Relaxed structures from a DFT study of these cases:
- a 2-atom Ag cluster on 4H-SiC(0001), with one H on each top Si atom
- a single Ag adatom on 4H-SiC(0001), with one H on each top Si atom
- a 3-atom Ag cluster on 4H-SiC(0001), with one H on each top Si atom
- a 4-atom Ag cluster on 4H-SiC(0001), with one H on each top Si atom
- a 5-atom Ag cluster on 4H-SiC(0001), with one H on each top Si atom
- a 6-atom Ag cluster on 4H-SiC(0001), with one H on each top Si atom

They can include metastable forms and reference structures, such as a clean host or a free molecule. Learned potentials proposed many of the starting structures, and made any amorphous part.

A slab (Ag6C48H24Si48), relaxed in r2SCAN+rVV10 with the first 36 atoms held:
126
Lattice="10.6518 0 0 -5.3259 9.2248 0 0 0 29.3" pbc="T T F"
H 0 0 2
H 5.326 0 2
H 2.663 1.537 2
H 7.989 1.537 2
H 0 3.075 2
H 5.326 3.075 2
H -2.663 4.612 2
H 2.663 4.612 2
H 0 6.15 2
H 5.326 6.15 2
H -2.663 7.687 2
H 2.663 7.687 2
C 0 0 3.098
C 5.326 0 3.098
C 2.663 1.537 3.098
C 7.989 1.537 3.098
C 0 3.075 3.098
C 5.326 3.075 3.098
C -2.663 4.612 3.098
C 2.663 4.612 3.098
C 0 6.15 3.098
C 5.326 6.15 3.098
C -2.663 7.687 3.098
C 2.663 7.687 3.098
Si 3.551 0 3.729
Si 8.876 0 3.729
Si 0.888 1.537 3.729
Si 6.214 1.537 3.729
Si -1.775 3.075 3.729
Si 3.551 3.075 3.729
Si 0.888 4.612 3.729
Si 6.214 4.612 3.729
Si -1.775 6.15 3.729
Si 3.551 6.15 3.729
Si -4.438 7.687 3.729
Si 0.888 7.687 3.729
C 0.887 1.536 5.617
C 6.213 1.537 5.617
C -1.776 3.075 5.617
C 3.551 3.074 5.617
C 0.889 4.612 5.617
C 6.213 4.612 5.619
C -1.775 6.149 5.618
C 3.551 6.149 5.618
C 0.888 7.686 5.618
C 6.213 7.686 5.618
C -1.776 9.223 5.617
C 3.551 9.223 5.618
Si 2.662 1.535 6.245
Si 7.988 1.536 6.245
Si -0.001 3.073 6.245
Si 5.325 3.073 6.247
Si 2.663 4.61 6.247
Si 7.988 4.611 6.247
Si 0 6.148 6.246
Si 5.325 6.148 6.249
Si -2.664 7.685 6.247
Si 2.663 7.685 6.248
Si -0.001 9.223 6.245
Si 5.325 9.222 6.247
C 2.662 1.534 8.129
C 7.987 1.535 8.128
C -0.001 3.073 8.128
C 5.324 3.072 8.132
C 2.663 4.609 8.132
C 7.988 4.61 8.133
C 0 6.147 8.13
C 5.325 6.147 8.136
C -2.664 7.684 8.132
C 2.662 7.684 8.134
C -0.002 9.222 8.128
C 5.324 9.221 8.134
Si 4.436 1.533 8.766
Si 9.761 1.536 8.764
Si 1.773 3.07 8.765
Si 7.099 3.071 8.767
Si -0.888 4.609 8.766
Si 4.437 4.608 8.771
Si 1.773 6.145 8.767
Si 7.1 6.146 8.772
Si -0.888 7.683 8.765
Si 4.437 7.684 8.773
Si -3.551 9.222 8.767
Si 1.772 9.223 8.764
C 7.097 0.002 10.655
C 4.435 1.531 10.657
C 9.76 1.54 10.656
C 1.772 3.067 10.655
C 7.1 3.072 10.659
C -0.886 4.61 10.659
C 4.438 4.609 10.665
C 1.774 6.145 10.662
C 7.101 6.147 10.666
C -0.884 7.684 10.656
C 4.436 7.686 10.673
C -3.55 9.222 10.662
Si 0 0.007 11.265
Si 2.663 1.536 11.279
Si 7.987 1.537 11.278
Si 0 3.074 11.278
Si 5.325 3.069 11.277
Si -2.66 4.608 11.277
Si 2.661 4.603 11.273
Si -0.001 6.148 11.28
Si 5.326 6.146 11.297
Si -2.657 7.684 11.273
Si 2.654 7.69 11.266
Si -0.001 9.223 11.278
H 0.001 0.036 12.78
H 2.663 1.541 12.772
H 7.989 1.532 12.772
H 0.001 3.069 12.771
H 5.327 3.064 12.775
H 2.658 4.586 12.777
H 7.994 4.601 12.775
H 5.327 6.142 12.791
H -0.003 6.152 12.775
H -2.642 7.681 12.777
H 2.628 7.702 12.776
H 0.002 9.219 12.771
Ag 3.099 7.168 14.827
Ag 5.483 8.569 14.772
Ag -3.088 6.761 14.931
Ag 6.454 4.242 14.982
Ag 3.712 4.478 14.951
Ag 5.237 6.311 16.156

A slab (Ag6C48H24Si48), relaxed in r2SCAN+rVV10 with the first 36 atoms held:
126
Lattice="10.6518 0 0 -5.3259 9.2248 0 0 0 29.3" pbc="T T F"
H 0 0 2
H 5.326 0 2
H 2.663 1.537 2
H 7.989 1.537 2
H 0 3.075 2
H 5.326 3.075 2
H -2.663 4.612 2
H 2.663 4.612 2
H 0 6.15 2
H 5.326 6.15 2
H -2.663 7.687 2
H 2.663 7.687 2
C 0 0 3.098
C 5.326 0 3.098
C 2.663 1.537 3.098
C 7.989 1.537 3.098
C 0 3.075 3.098
C 5.326 3.075 3.098
C -2.663 4.612 3.098
C 2.663 4.612 3.098
C 0 6.15 3.098
C 5.326 6.15 3.098
C -2.663 7.687 3.098
C 2.663 7.687 3.098
Si 3.551 0 3.729
Si 8.876 0 3.729
Si 0.888 1.537 3.729
Si 6.214 1.537 3.729
Si -1.775 3.075 3.729
Si 3.551 3.075 3.729
Si 0.888 4.612 3.729
Si 6.214 4.612 3.729
Si -1.775 6.15 3.729
Si 3.551 6.15 3.729
Si -4.438 7.687 3.729
Si 0.888 7.687 3.729
C 3.551 0 5.617
C 8.877 0 5.617
C 0.888 1.537 5.617
C 6.214 1.537 5.617
C -1.775 3.075 5.617
C 3.551 3.075 5.617
C 0.888 4.612 5.617
C 6.214 4.612 5.617
C -1.775 6.15 5.617
C 3.551 6.15 5.617
C -4.438 7.687 5.617
C 0.888 7.687 5.617
Si 0 0 6.246
Si 5.327 0 6.245
Si 2.664 1.538 6.246
Si 7.989 1.538 6.245
Si 0 3.075 6.245
Si 5.327 3.075 6.245
Si -2.663 4.612 6.245
Si 2.663 4.613 6.245
Si 5.326 6.15 6.245
Si 0.001 6.15 6.245
Si -2.662 7.687 6.246
Si 2.663 7.687 6.245
C 0 0 8.13
C 5.327 0 8.129
C 2.663 1.538 8.13
C 7.99 1.539 8.128
C 0 3.076 8.129
C 5.327 3.075 8.128
C -2.663 4.612 8.128
C 2.663 4.613 8.128
C 5.326 6.149 8.129
C 0.001 6.15 8.128
C -2.662 7.687 8.13
C 2.664 7.686 8.128
Si 1.776 0 8.766
Si 7.105 0 8.761
Si -0.887 1.538 8.763
Si 4.439 1.538 8.764
Si 1.776 3.076 8.764
Si 7.102 3.075 8.765
Si -0.889 4.615 8.762
Si 4.437 4.61 8.761
Si -3.55 6.15 8.764
Si 1.776 6.15 8.765
Si -0.886 7.687 8.764
Si 4.438 7.687 8.763
C 1.776 0 10.657
C 7.109 0 10.652
C -0.887 1.539 10.656
C 4.441 1.537 10.656
C 1.775 3.076 10.656
C 7.102 3.075 10.659
C -0.891 4.619 10.652
C 4.435 4.607 10.653
C 7.101 6.149 10.656
C 1.776 6.15 10.659
C -0.885 7.688 10.656
C 4.438 7.686 10.656
Si 0.001 0 11.278
Si 5.334 0 11.259
Si 2.663 1.537 11.278
Si 7.991 1.538 11.276
Si -0.003 3.081 11.259
Si 5.326 3.073 11.276
Si -2.664 4.614 11.276
Si 2.662 4.611 11.276
Si 5.323 6.144 11.258
Si 0 6.152 11.276
Si -2.663 7.688 11.278
Si 2.665 7.687 11.276
H 5.353 0 12.772
H 10.647 0 12.771
H 2.666 1.542 12.771
H 7.992 1.534 12.769
H -0.013 3.097 12.772
H 5.322 3.075 12.769
H -2.661 4.616 12.769
H 2.666 4.608 12.769
H -0.004 6.15 12.769
H 5.314 6.128 12.772
H -2.66 7.683 12.771
H 2.666 7.691 12.769
Ag 4.778 0.004 14.854
Ag 0.267 2.595 14.855
Ag 5.61 6.615 14.855
Ag 2.561 1.367 15.394
Ag -2.756 7.855 15.4
Ag -5.131 9.217 15.39

A slab (Ag6C48H24Si48), relaxed in r2SCAN+rVV10 with the first 36 atoms held:
126
Lattice="10.6518 0 0 -5.3259 9.2248 0 0 0 29.3" pbc="T T F"
H 0 0 2
H 5.326 0 2
H 2.663 1.537 2
H 7.989 1.537 2
H 0 3.075 2
H 5.326 3.075 2
H -2.663 4.612 2
H 2.663 4.612 2
H 0 6.15 2
H 5.326 6.15 2
H -2.663 7.687 2
H 2.663 7.687 2
C 0 0 3.098
C 5.326 0 3.098
C 2.663 1.537 3.098
C 7.989 1.537 3.098
C 0 3.075 3.098
C 5.326 3.075 3.098
C -2.663 4.612 3.098
C 2.663 4.612 3.098
C 0 6.15 3.098
C 5.326 6.15 3.098
C -2.663 7.687 3.098
C 2.663 7.687 3.098
Si 3.551 0 3.729
Si 8.876 0 3.729
Si 0.888 1.537 3.729
Si 6.214 1.537 3.729
Si -1.775 3.075 3.729
Si 3.551 3.075 3.729
Si 0.888 4.612 3.729
Si 6.214 4.612 3.729
Si -1.775 6.15 3.729
Si 3.551 6.15 3.729
Si -4.438 7.687 3.729
Si 0.888 7.687 3.729
C 3.55 -0.001 5.617
C 8.877 0 5.617
C 0.888 1.537 5.617
C 6.213 1.537 5.616
C -1.775 3.075 5.617
C 3.55 3.075 5.617
C 0.888 4.612 5.616
C 6.214 4.612 5.617
C -1.775 6.149 5.617
C 3.551 6.15 5.617
C -4.438 7.687 5.617
C 0.888 7.687 5.617
Si 5.326 -0.001 6.244
Si 2.663 1.537 6.246
Si 7.989 1.537 6.244
Si 0 3.074 6.245
Si 5.326 3.075 6.245
Si -2.663 4.612 6.246
Si 2.663 4.612 6.245
Si 0 6.149 6.245
Si 5.326 6.15 6.247
Si -2.663 7.686 6.247
Si 2.663 7.687 6.246
Si -5.325 9.224 6.247
C 2.663 1.537 8.13
C 7.99 1.537 8.127
C 0 3.074 8.128
C 5.325 3.075 8.127
C -2.663 4.611 8.13
C 2.663 4.612 8.128
C 0 6.149 8.127
C 5.326 6.15 8.131
C -2.663 7.686 8.131
C 2.663 7.687 8.13
C -5.325 9.224 8.131
C -0.001 9.224 8.127
Si 1.776 -0.001 8.767
Si 7.1 0.001 8.761
Si -0.888 1.537 8.764
Si 4.44 1.537 8.762
Si 1.775 3.076 8.762
Si 7.1 3.072 8.761
Si -0.886 4.611 8.762
Si 4.438 4.612 8.764
Si -3.55 6.148 8.767
Si 1.775 6.148 8.762
Si -0.887 7.686 8.764
Si 4.438 7.687 8.767
C 1.777 0.001 10.662
C 7.099 0.002 10.654
C -0.889 1.539 10.655
C 4.441 1.538 10.654
C 1.774 3.078 10.655
C 7.1 3.071 10.653
C -0.884 4.611 10.655
C 4.437 4.61 10.655
C 1.774 6.146 10.655
C 7.102 6.147 10.661
C -0.886 7.686 10.655
C 4.437 7.687 10.661
Si -0.001 0.003 11.28
Si 2.666 1.542 11.26
Si 7.99 1.536 11.274
Si 0 3.073 11.276
Si 5.326 3.076 11.274
Si -2.66 4.605 11.258
Si 2.665 4.612 11.276
Si 5.324 6.147 11.28
Si -0.001 6.15 11.275
Si -2.66 7.686 11.28
Si 2.657 7.687 11.259
Si -0.001 9.224 11.274
H -0.004 0.012 12.774
H 5.323 0.001 12.767
H 7.989 1.535 12.768
H 2.682 1.561 12.773
H 0 3.072 12.768
H 5.329 3.076 12.767
H 2.666 4.612 12.768
H 8.001 4.581 12.773
H 5.317 6.14 12.774
H -0.003 6.15 12.767
H -2.65 7.683 12.774
H 2.634 7.691 12.773
Ag 2.608 0.904 14.83
Ag 7.475 4.968 14.801
Ag 3.237 7.939 14.827
Ag 5.313 6.383 15.399
Ag -2.862 7.54 15.382
Ag -5.105 9.111 15.396

A slab (Ag6C48H24Si48), relaxed in r2SCAN+rVV10 with the first 36 atoms held:
126
Lattice="10.6518 0 0 -5.3259 9.2248 0 0 0 29.3" pbc="T T F"
H 0 0 2
H 5.326 0 2
H 2.663 1.537 2
H 7.989 1.537 2
H 0 3.075 2
H 5.326 3.075 2
H -2.663 4.612 2
H 2.663 4.612 2
H 0 6.15 2
H 5.326 6.15 2
H -2.663 7.687 2
H 2.663 7.687 2
C 0 0 3.098
C 5.326 0 3.098
C 2.663 1.537 3.098
C 7.989 1.537 3.098
C 0 3.075 3.098
C 5.326 3.075 3.098
C -2.663 4.612 3.098
C 2.663 4.612 3.098
C 0 6.15 3.098
C 5.326 6.15 3.098
C -2.663 7.687 3.098
C 2.663 7.687 3.098
Si 3.551 0 3.729
Si 8.876 0 3.729
Si 0.888 1.537 3.729
Si 6.214 1.537 3.729
Si -1.775 3.075 3.729
Si 3.551 3.075 3.729
Si 0.888 4.612 3.729
Si 6.214 4.612 3.729
Si -1.775 6.15 3.729
Si 3.551 6.15 3.729
Si -4.438 7.687 3.729
Si 0.888 7.687 3.729
C 3.551 0 5.617
C 8.876 -0.001 5.617
C 0.888 1.538 5.616
C 6.214 1.537 5.617
C -1.775 3.075 5.617
C 3.551 3.076 5.616
C 0.888 4.613 5.618
C 6.215 4.613 5.617
C -1.774 6.15 5.618
C 3.551 6.15 5.617
C -4.437 7.687 5.617
C 0.888 7.687 5.618
Si 0 0.001 6.244
Si 5.327 0 6.246
Si 2.664 1.538 6.243
Si 7.989 1.537 6.245
Si 0 3.076 6.246
Si 5.327 3.076 6.244
Si -2.662 4.613 6.247
Si 2.664 4.614 6.246
Si 0 6.15 6.248
Si 5.327 6.15 6.245
Si -2.662 7.687 6.246
Si 2.663 7.687 6.247
C 0 0.001 8.127
C 5.327 0.001 8.131
C 2.664 1.538 8.125
C 7.989 1.537 8.129
C 0 3.075 8.13
C 5.327 3.076 8.126
C -2.662 4.612 8.131
C 2.664 4.614 8.13
C 0 6.151 8.134
C 5.328 6.15 8.128
C -2.663 7.688 8.131
C 2.664 7.687 8.131
Si 1.775 0.003 8.76
Si 7.103 0 8.765
Si -0.887 1.537 8.764
Si 4.438 1.541 8.76
Si 1.777 3.075 8.761
Si 7.101 3.073 8.762
Si -0.886 4.613 8.769
Si 4.441 4.614 8.763
Si -3.55 6.15 8.765
Si 1.776 6.15 8.768
Si -0.888 7.689 8.768
Si 4.441 7.688 8.762
C 1.772 0.007 10.65
C 4.436 1.544 10.65
C 9.763 1.536 10.658
C 1.777 3.075 10.65
C 7.1 3.07 10.653
C -0.886 4.612 10.664
C 4.443 4.614 10.656
C -3.548 6.148 10.661
C 1.776 6.15 10.663
C -0.89 7.694 10.664
C 4.445 7.687 10.653
C 1.778 9.223 10.662
Si 0.001 0 11.275
Si 5.325 0.011 11.265
Si 2.663 1.54 11.272
Si 7.989 1.538 11.279
Si 0.005 3.071 11.27
Si 5.326 3.076 11.275
Si 2.667 4.608 11.269
Si 7.987 4.604 11.267
Si -0.002 6.155 11.287
Si 5.327 6.15 11.278
Si -2.67 7.695 11.264
Si 2.672 7.685 11.268
H 5.323 0.037 12.772
H 2.663 1.54 12.764
H 7.986 1.542 12.772
H 0.031 3.076 12.774
H 5.327 3.07 12.766
H 2.657 4.592 12.769
H 7.984 4.584 12.777
H -0.006 6.16 12.779
H 5.324 6.154 12.77
H -2.692 7.711 12.772
H 2.69 7.671 12.779
H -5.32 9.218 12.767
Ag 0.911 4.37 14.62
Ag 2.112 6.861 14.747
Ag -1.824 4.71 14.797
Ag -2.294 7.407 14.888
Ag 0.102 8.726 14.889
Ag -0.143 6.342 16.073

A slab (Ag6C48H24Si48), relaxed in r2SCAN+rVV10 with the first 36 atoms held:
126
Lattice="10.6518 0 0 -5.3259 9.2248 0 0 0 29.3" pbc="T T F"
H 0 0 2
H 5.326 0 2
H 2.663 1.537 2
H 7.989 1.537 2
H 0 3.075 2
H 5.326 3.075 2
H -2.663 4.612 2
H 2.663 4.612 2
H 0 6.15 2
H 5.326 6.15 2
H -2.663 7.687 2
H 2.663 7.687 2
C 0 0 3.098
C 5.326 0 3.098
C 2.663 1.537 3.098
C 7.989 1.537 3.098
C 0 3.075 3.098
C 5.326 3.075 3.098
C -2.663 4.612 3.098
C 2.663 4.612 3.098
C 0 6.15 3.098
C 5.326 6.15 3.098
C -2.663 7.687 3.098
C 2.663 7.687 3.098
Si 3.551 0 3.729
Si 8.876 0 3.729
Si 0.888 1.537 3.729
Si 6.214 1.537 3.729
Si -1.775 3.075 3.729
Si 3.551 3.075 3.729
Si 0.888 4.612 3.729
Si 6.214 4.612 3.729
Si -1.775 6.15 3.729
Si 3.551 6.15 3.729
Si -4.438 7.687 3.729
Si 0.888 7.687 3.729
C 3.551 0 5.617
C 8.877 0 5.616
C 0.888 1.537 5.617
C 6.214 1.537 5.617
C -1.775 3.074 5.616
C 3.551 3.074 5.617
C 0.888 4.612 5.617
C 6.213 4.611 5.616
C -1.776 6.15 5.616
C 3.55 6.149 5.616
C -4.438 7.687 5.616
C 0.887 7.687 5.616
Si 5.326 -0.001 6.246
Si 2.663 1.537 6.247
Si 7.989 1.536 6.244
Si 0 3.073 6.246
Si 5.325 3.073 6.246
Si 2.663 4.611 6.245
Si 7.988 4.611 6.243
Si -0.001 6.149 6.243
Si 5.325 6.148 6.243
Si -2.664 7.686 6.245
Si 2.662 7.686 6.243
Si -5.326 9.223 6.245
C 2.662 1.537 8.133
C 7.989 1.535 8.127
C -0.001 3.073 8.13
C 5.325 3.072 8.13
C 2.663 4.611 8.13
C 7.988 4.611 8.124
C -0.001 6.148 8.124
C 5.325 6.147 8.125
C -2.664 7.686 8.128
C 2.662 7.686 8.125
C 0 9.223 8.13
C 5.326 9.222 8.129
Si 4.438 1.534 8.767
Si 9.763 1.533 8.763
Si 1.774 3.074 8.767
Si 7.103 3.072 8.76
Si -0.89 4.612 8.759
Si 4.438 4.611 8.763
Si 1.773 6.15 8.759
Si 7.099 6.146 8.76
Si -0.889 7.684 8.76
Si 4.436 7.683 8.76
Si -3.551 9.222 8.766
Si 1.776 9.222 8.763
C 7.107 3.072 10.65
C -0.892 4.616 10.65
C 7.099 6.145 10.65
C 1.772 6.154 10.648
C 4.436 7.681 10.649
C 4.439 1.535 10.663
C 9.765 1.533 10.658
C 1.772 3.078 10.663
C 4.439 4.611 10.658
C -0.889 7.684 10.651
C -3.55 9.223 10.659
C 1.778 9.223 10.656
Si 2.661 1.539 11.287
Si 7.99 1.536 11.276
Si -0.008 3.079 11.26
Si 5.335 3.073 11.263
Si 2.661 4.622 11.264
Si 7.988 4.612 11.271
Si 5.327 6.149 11.273
Si 0 6.15 11.271
Si -2.664 7.682 11.267
Si 2.664 7.685 11.273
Si 0.002 9.217 11.268
Si 5.326 9.215 11.268
H 2.659 1.544 12.779
H 7.991 1.544 12.768
H -0.035 3.091 12.774
H 5.358 3.072 12.776
H 2.658 4.649 12.772
H 7.987 4.608 12.762
H 0.004 6.151 12.763
H 5.335 6.159 12.764
H -2.66 7.679 12.765
H 2.664 7.676 12.764
H -0.011 9.197 12.776
H 5.33 9.195 12.772
Ag -1.333 9.204 14.676
Ag 0.48 2.566 14.76
Ag 4.871 2.572 14.824
Ag 2.667 4.212 14.933
Ag -4.095 9.145 14.869
Ag 2.659 1.805 16.109

A slab (Ag6C48H24Si48), relaxed in PBEsol with the first 36 atoms held:
126
Lattice="10.6518 0 0 -5.3259 9.2248 0 0 0 29.3" pbc="T T F"
H 0 0 2
H 5.326 0 2
H 2.663 1.537 2
H 7.989 1.537 2
H 0 3.075 2
H 5.326 3.075 2
H -2.663 4.612 2
H 2.663 4.612 2
H 0 6.15 2
H 5.326 6.15 2
H -2.663 7.687 2
H 2.663 7.687 2
C 0 0 3.098
C 5.326 0 3.098
C 2.663 1.537 3.098
C 7.989 1.537 3.098
C 0 3.075 3.098
C 5.326 3.075 3.098
C -2.663 4.612 3.098
C 2.663 4.612 3.098
C 0 6.15 3.098
C 5.326 6.15 3.098
C -2.663 7.687 3.098
C 2.663 7.687 3.098
Si 3.551 0 3.729
Si 8.876 0 3.729
Si 0.888 1.537 3.729
Si 6.214 1.537 3.729
Si -1.775 3.075 3.729
Si 3.551 3.075 3.729
Si 0.888 4.612 3.729
Si 6.214 4.612 3.729
Si -1.775 6.15 3.729
Si 3.551 6.15 3.729
Si -4.438 7.687 3.729
Si 0.888 7.687 3.729
C 3.551 0 5.618
C 8.877 0 5.618
C 0.887 1.537 5.618
C 6.214 1.537 5.617
C -1.775 3.076 5.617
C 3.551 3.074 5.617
C 0.888 4.613 5.617
C 6.214 4.613 5.618
C 3.552 6.149 5.618
C -1.776 6.151 5.618
C -4.438 7.687 5.618
C 0.889 7.687 5.617
Si 0 -0.001 6.25
Si 5.326 -0.001 6.245
Si 2.663 1.537 6.247
Si 7.99 1.538 6.245
Si 0 3.075 6.245
Si 5.327 3.075 6.245
Si -2.663 4.613 6.247
Si 2.663 4.612 6.245
Si 0 6.15 6.245
Si 5.327 6.151 6.25
Si -2.664 7.688 6.25
Si 2.664 7.687 6.248
C 5.327 0 8.129
C 2.663 1.537 8.133
C 7.99 1.537 8.129
C 0 3.075 8.129
C 5.327 3.075 8.129
C -2.663 4.614 8.133
C 2.665 4.612 8.129
C 0 6.151 8.129
C 5.326 6.151 8.136
C -2.664 7.688 8.136
C 2.664 7.686 8.133
C -5.325 9.224 8.136
Si 1.776 0 8.773
Si 7.101 0.001 8.763
Si -0.887 1.538 8.767
Si 4.441 1.538 8.763
Si 1.775 3.076 8.763
Si 7.101 3.074 8.763
Si -0.885 4.612 8.763
Si 4.439 4.612 8.767
Si 1.775 6.147 8.764
Si -3.551 6.15 8.774
Si -0.887 7.688 8.767
Si 4.438 7.687 8.774
C 1.777 0.001 10.67
C 7.1 0.003 10.656
C -0.888 1.539 10.658
C 4.443 1.537 10.656
C 1.774 3.078 10.656
C 7.1 3.072 10.656
C -0.884 4.613 10.657
C 4.438 4.611 10.658
C -3.55 6.149 10.67
C 1.774 6.147 10.657
C -0.885 7.688 10.658
C 4.437 7.688 10.67
Si -0.001 0.005 11.293
Si 2.668 1.545 11.261
Si 7.99 1.537 11.276
Si 0 3.074 11.277
Si 5.326 3.076 11.276
Si -2.659 4.605 11.261
Si 2.664 4.612 11.277
Si 5.323 6.146 11.293
Si 0 6.151 11.277
Si -2.657 7.687 11.293
Si 2.654 7.688 11.262
Si 0 9.224 11.277
H -0.006 0.015 12.808
H 5.325 0.002 12.782
H 7.988 1.533 12.781
H 2.687 1.57 12.802
H 0.001 3.073 12.781
H 5.329 3.076 12.781
H 2.664 4.614 12.781
H 8.006 4.577 12.803
H -0.001 6.15 12.782
H 5.317 6.138 12.808
H -2.647 7.685 12.808
H 2.622 7.691 12.802
Ag 2.482 0.969 14.727
Ag 7.559 5.057 14.711
Ag 3.238 7.834 14.725
Ag 5.358 6.376 15.333
Ag -2.884 7.621 15.319
Ag -5.167 9.085 15.324

A slab (Ag6C48H24Si48), relaxed in rev-vdW-DF2 with the first 36 atoms held:
126
Lattice="10.6518 0 0 -5.3259 9.2248 0 0 0 29.3" pbc="T T F"
H 0 0 2
H 5.326 0 2
H 2.663 1.537 2
H 7.989 1.537 2
H 0 3.075 2
H 5.326 3.075 2
H -2.663 4.612 2
H 2.663 4.612 2
H 0 6.15 2
H 5.326 6.15 2
H -2.663 7.687 2
H 2.663 7.687 2
C 0 0 3.098
C 5.326 0 3.098
C 2.663 1.537 3.098
C 7.989 1.537 3.098
C 0 3.075 3.098
C 5.326 3.075 3.098
C -2.663 4.612 3.098
C 2.663 4.612 3.098
C 0 6.15 3.098
C 5.326 6.15 3.098
C -2.663 7.687 3.098
C 2.663 7.687 3.098
Si 3.551 0 3.729
Si 8.876 0 3.729
Si 0.888 1.537 3.729
Si 6.214 1.537 3.729
Si -1.775 3.075 3.729
Si 3.551 3.075 3.729
Si 0.888 4.612 3.729
Si 6.214 4.612 3.729
Si -1.775 6.15 3.729
Si 3.551 6.15 3.729
Si -4.438 7.687 3.729
Si 0.888 7.687 3.729
C 3.551 0 5.624
C 8.877 -0.001 5.624
C 0.888 1.537 5.624
C 6.214 1.537 5.624
C -1.775 3.075 5.624
C 3.551 3.075 5.624
C 0.888 4.612 5.624
C 6.214 4.612 5.624
C 3.551 6.149 5.624
C -1.775 6.151 5.624
C -4.438 7.687 5.624
C 0.888 7.687 5.624
Si 0 0 6.26
Si 5.326 0 6.259
Si 2.663 1.537 6.26
Si 7.99 1.538 6.259
Si 0 3.075 6.259
Si 5.327 3.075 6.259
Si -2.663 4.613 6.26
Si 2.663 4.612 6.259
Si 0 6.15 6.259
Si 5.326 6.15 6.26
Si -2.663 7.688 6.26
Si 2.663 7.687 6.26
C 5.327 -0.001 8.149
C 7.989 1.538 8.149
C 0 3.075 8.148
C 5.327 3.075 8.149
C 2.663 4.612 8.149
C 0 6.15 8.149
C 0 0 8.151
C 2.664 1.537 8.15
C -2.663 4.613 8.15
C 5.326 6.149 8.151
C -2.663 7.688 8.151
C 2.663 7.687 8.15
Si 1.775 0 8.791
Si 7.102 0.001 8.789
Si -0.887 1.538 8.79
Si 4.44 1.537 8.789
Si 1.775 3.075 8.789
Si 7.101 3.074 8.789
Si -0.886 4.613 8.789
Si 4.438 4.611 8.79
Si 1.775 6.148 8.789
Si -3.551 6.15 8.791
Si -0.887 7.687 8.79
Si 4.438 7.687 8.791
C 1.776 0.001 10.691
C 7.1 0.002 10.688
C -0.889 1.539 10.688
C 4.442 1.537 10.689
C 1.775 3.077 10.688
C 7.101 3.073 10.689
C -0.885 4.613 10.688
C 4.438 4.611 10.689
C -3.55 6.149 10.692
C 1.774 6.148 10.688
C -0.885 7.688 10.689
C 4.437 7.687 10.692
Si -0.001 0.001 11.317
Si 5.326 -0.001 11.316
Si 2.665 1.541 11.305
Si 7.99 1.537 11.315
Si 0 3.075 11.314
Si 5.326 3.075 11.315
Si -2.661 4.609 11.305
Si 2.664 4.612 11.315
Si 5.325 6.148 11.317
Si 0 6.15 11.315
Si -2.661 7.688 11.317
Si 2.659 7.687 11.306
H -0.004 0.008 12.82
H 5.326 -0.001 12.818
H 7.99 1.537 12.817
H 2.671 1.552 12.82
H 0 3.075 12.816
H 5.325 3.075 12.817
H -2.654 4.598 12.821
H 2.663 4.612 12.817
H 5.321 6.142 12.82
H 0 6.15 12.817
H -2.653 7.688 12.82
H 2.647 7.687 12.82
Ag 2.446 1.122 15.135
Ag 7.718 5.03 15.109
Ag 3.139 7.732 15.129
Ag 5.395 6.323 15.459
Ag -2.841 7.685 15.462
Ag -5.229 9.096 15.458
